Relaxed point defects in CdAlSbS (R3m)

Each is one defect in a periodic cell, named by the atoms that it adds and removes. Nearby atoms may have rearranged, and its site needn't be the most stable one. Unless it was free, the lattice is the bulk crystal's, which may come from another functional.

Ti in place of one Cd atom (Al12Cd11S12Sb12Ti, atomic moments summing to 1.6 μB), loosely relaxed in r2SCAN+rVV10:
48
Lattice="-8.5332 2.4633 -6.8494 -2.1333 -8.6216 -6.8494 -10.6665 1.2317 6.8494" pbc="T T T"
Ti -10.667 -6.156 -13.474
Al -10.667 -3.692 -10.52
Sb -12.804 -4.922 -9.616
Sb -8.536 -4.927 -9.601
Cd -17.043 -4.929 -6.856
Cd -12.797 -4.929 -6.855
Cd -10.669 -1.232 -6.88
Cd -8.556 -4.936 -6.84
S -6.406 -6.16 -5.963
S -17.068 -2.465 -5.956
S -12.799 -2.459 -5.962
S -8.541 -2.463 -5.963
S -10.631 1.256 -5.967
S -14.92 -6.169 -5.941
S -10.689 -6.171 -5.927
Al -14.896 -6.183 -3.654
Al -6.41 -6.159 -3.68
Al -17.071 -2.466 -3.673
Al -12.8 -2.464 -3.678
Al -8.543 -2.468 -3.68
Al -4.279 -2.469 -3.687
Al -14.933 1.233 -3.677
Al -10.673 1.23 -3.673
Al -6.398 1.231 -3.671
Al -10.706 -6.182 -3.637
Sb -8.535 -7.389 -2.764
Sb -14.933 -3.7 -2.781
Sb -10.669 -3.698 -2.765
Sb -6.407 -3.696 -2.769
Sb -2.136 -3.686 -2.787
Sb -17.067 0.002 -2.777
Sb -12.801 -0.001 -2.773
Sb -8.533 -0.004 -2.768
Sb -4.26 -0.005 -2.787
Cd -14.942 -3.691 -0.025
Cd -10.658 -3.679 -0.007
Cd -6.4 -3.694 -0.011
Cd -17.069 -0.006 -0.023
Cd -12.787 0.005 -0.016
Cd -8.535 0.003 -0.006
Cd -4.273 0.004 -0.031
S -12.797 -4.97 0.883
S -14.931 -1.229 0.882
S -10.669 -1.218 0.909
S -6.396 -1.232 0.887
S -17.104 2.49 0.883
Al -10.667 -1.19 3.195
Sb -10.671 1.228 4.231

Ti in place of one Cd atom (Al12Cd11S12Sb12Ti, charge +1, atomic moments summing to 0.9 μB), loosely relaxed in r2SCAN+rVV10:
48
Lattice="-8.5332 2.4633 -6.8494 -2.1333 -8.6216 -6.8494 -10.6665 1.2317 6.8494" pbc="T T T"
Ti -10.707 -6.176 -13.461
Al -10.661 -3.722 -10.521
Sb -12.811 -4.913 -9.617
Sb -8.532 -4.926 -9.578
Cd -16.999 -4.901 -6.855
Cd -12.795 -4.933 -6.852
Cd -4.303 -4.915 -6.876
Cd -10.659 -1.308 -6.922
Cd -6.411 -1.261 -6.876
Cd -8.584 -4.955 -6.814
S -6.411 -6.155 -5.958
S -12.794 -2.458 -5.969
S -8.538 -2.472 -5.958
S -10.602 1.267 -6.032
S -14.908 -6.175 -5.919
S -10.716 -6.187 -5.881
S -17.061 -2.461 -5.941
Al -6.42 -6.155 -3.676
Al -17.071 -2.466 -3.659
Al -12.792 -2.451 -3.687
Al -8.542 -2.482 -3.676
Al -4.284 -2.473 -3.699
Al -14.921 1.232 -3.686
Al -6.422 1.249 -3.672
Al -10.639 1.251 -3.69
Al -14.911 -6.155 -3.634
Al -10.695 -6.177 -3.592
Sb -8.533 -7.403 -2.754
Sb -14.921 -3.677 -2.771
Sb -10.679 -3.692 -2.756
Sb -6.405 -3.697 -2.765
Sb -2.137 -3.7 -2.822
Sb -17.049 0.001 -2.77
Sb -12.775 0.015 -2.802
Sb -8.532 -0.017 -2.771
Sb -4.272 -0.002 -2.821
Cd -4.328 0.046 -0.071
Cd -10.611 -3.651 -0.006
Cd -6.392 -3.689 -0.008
Cd -12.777 0.013 -0.034
Cd -8.536 0.007 -0.003
S -12.762 -5.061 0.858
S -14.927 -1.225 0.87
S -10.669 -1.201 0.931
S -6.392 -1.227 0.882
S -17.17 2.566 0.859
Al -10.653 -1.212 3.216
Sb -10.698 1.217 4.293

Ti in place of one Cd atom (Al12Cd11S12Sb12Ti, charge +2), relaxed in HSE06:
48
Lattice="-8.5332 2.4633 -6.8494 -2.1333 -8.6216 -6.8494 -10.6665 1.2317 6.8494" pbc="T T T"
Ti -10.68 -6.164 -13.525
Al -10.671 -3.768 -10.501
Sb -12.821 -4.918 -9.596
Sb -8.526 -4.923 -9.576
Cd -16.935 -4.856 -6.872
Cd -4.382 -4.891 -6.896
Cd -10.653 -1.35 -6.946
Cd -6.431 -1.337 -6.895
Cd -8.598 -4.962 -6.809
Cd -12.79 -4.927 -6.835
S -10.486 1.338 -6.056
S -12.788 -2.451 -5.966
S -14.902 -6.178 -5.896
S -10.719 -6.19 -5.862
S -6.428 -6.162 -5.943
S -17.053 -2.453 -5.924
S -8.552 -2.484 -5.944
Al -6.417 -6.155 -3.659
Al -8.542 -2.48 -3.66
Al -4.297 -2.48 -3.704
Al -12.788 -2.436 -3.688
Al -14.903 1.227 -3.686
Al -10.608 1.266 -3.672
Al -6.467 1.264 -3.651
Al -10.662 -6.157 -3.58
Al -14.945 -6.137 -3.616
Al -17.068 -2.463 -3.644
Sb -8.53 -7.415 -2.755
Sb -14.91 -3.669 -2.778
Sb -10.688 -3.681 -2.756
Sb -6.407 -3.698 -2.767
Sb -2.151 -3.718 -2.847
Sb -17.034 0.009 -2.777
Sb -12.75 0.027 -2.811
Sb -4.296 -0.004 -2.848
Sb -8.538 -0.024 -2.747
Cd -4.366 0.073 -0.097
Cd -6.38 -3.682 -0.014
Cd -10.552 -3.624 -0.022
Cd -12.771 0.016 -0.043
Cd -8.53 0.006 0.013
S -12.792 -5.171 0.824
S -17.277 2.594 0.824
S -14.926 -1.223 0.869
S -6.385 -1.226 0.885
S -10.669 -1.196 0.952
Al -10.656 -1.252 3.232
Sb -10.688 1.218 4.317

Ti in place of one Cd atom (Al12Cd11S12Sb12Ti, charge +1, atomic moments summing to 0.9 μB), loosely relaxed in HSE06:
48
Lattice="-8.5332 2.4633 -6.8494 -2.1333 -8.6216 -6.8494 -10.6665 1.2317 6.8494" pbc="T T T"
Ti -10.675 -6.163 -13.465
Al -10.665 -3.738 -10.52
Sb -12.807 -4.928 -9.613
Sb -8.53 -4.928 -9.577
Cd -17.005 -4.89 -6.862
Cd -12.794 -4.938 -6.851
Cd -4.32 -4.908 -6.886
Cd -10.66 -1.296 -6.918
Cd -6.414 -1.281 -6.886
Cd -8.573 -4.949 -6.818
S -6.411 -6.164 -5.953
S -12.792 -2.463 -5.968
S -8.545 -2.47 -5.954
S -10.572 1.29 -6.028
S -14.922 -6.169 -5.921
S -10.702 -6.179 -5.89
S -17.058 -2.456 -5.934
Al -6.412 -6.161 -3.669
Al -17.071 -2.465 -3.65
Al -12.792 -2.454 -3.685
Al -8.542 -2.471 -3.67
Al -4.284 -2.472 -3.694
Al -14.921 1.233 -3.684
Al -10.643 1.244 -3.685
Al -6.439 1.252 -3.671
Al -14.912 -6.166 -3.634
Al -10.699 -6.175 -3.599
Sb -8.536 -7.398 -2.758
Sb -14.919 -3.688 -2.775
Sb -10.674 -3.69 -2.758
Sb -6.403 -3.695 -2.769
Sb -2.138 -3.71 -2.824
Sb -17.055 0.012 -2.776
Sb -12.775 0.012 -2.789
Sb -8.537 -0.006 -2.76
Sb -4.283 0.006 -2.822
Cd -4.324 0.04 -0.069
Cd -10.608 -3.66 -0.014
Cd -6.388 -3.687 -0.012
Cd -12.775 0.014 -0.029
Cd -8.54 0.01 -0.004
S -12.788 -5.05 0.851
S -14.927 -1.225 0.875
S -10.67 -1.216 0.927
S -6.398 -1.225 0.882
S -17.168 2.538 0.852
Al -10.664 -1.209 3.214
Sb -10.681 1.223 4.294

Ti in place of one Cd atom (Al12Cd11S12Sb12Ti, atomic moments summing to 1.6 μB), relaxed in HSE06:
48
Lattice="-8.5332 2.4633 -6.8494 -2.1333 -8.6216 -6.8494 -10.6665 1.2317 6.8494" pbc="T T T"
Ti -10.668 -6.157 -13.473
Al -10.67 -3.691 -10.521
Sb -12.8 -4.924 -9.614
Sb -8.536 -4.93 -9.611
Cd -17.048 -4.924 -6.861
Cd -12.796 -4.931 -6.854
Cd -10.668 -1.234 -6.876
Cd -8.546 -4.931 -6.85
S -6.406 -6.16 -5.959
S -17.069 -2.464 -5.953
S -12.8 -2.461 -5.96
S -8.54 -2.464 -5.959
S -10.648 1.247 -5.967
S -14.929 -6.165 -5.946
S -10.676 -6.164 -5.938
Al -14.89 -6.187 -3.658
Al -6.408 -6.164 -3.675
Al -17.07 -2.465 -3.669
Al -12.804 -2.468 -3.674
Al -8.544 -2.465 -3.675
Al -4.274 -2.467 -3.68
Al -14.938 1.232 -3.673
Al -10.671 1.232 -3.673
Al -6.399 1.227 -3.672
Al -10.712 -6.184 -3.647
Sb -8.542 -7.387 -2.771
Sb -14.934 -3.706 -2.776
Sb -10.67 -3.703 -2.771
Sb -6.404 -3.697 -2.774
Sb -2.127 -3.684 -2.782
Sb -17.076 0.005 -2.776
Sb -12.798 -0.001 -2.769
Sb -8.533 0 -2.765
Sb -4.255 0.001 -2.782
Cd -14.942 -3.69 -0.026
Cd -10.658 -3.682 -0.014
Cd -6.399 -3.693 -0.012
Cd -17.068 -0.005 -0.024
Cd -12.789 0.004 -0.01
Cd -8.536 0.005 -0.007
Cd -4.274 0.005 -0.028
S -12.799 -4.952 0.885
S -14.936 -1.232 0.887
S -10.67 -1.227 0.904
S -6.399 -1.231 0.891
S -17.088 2.48 0.885
Al -10.669 -1.182 3.192
Sb -10.665 1.231 4.23
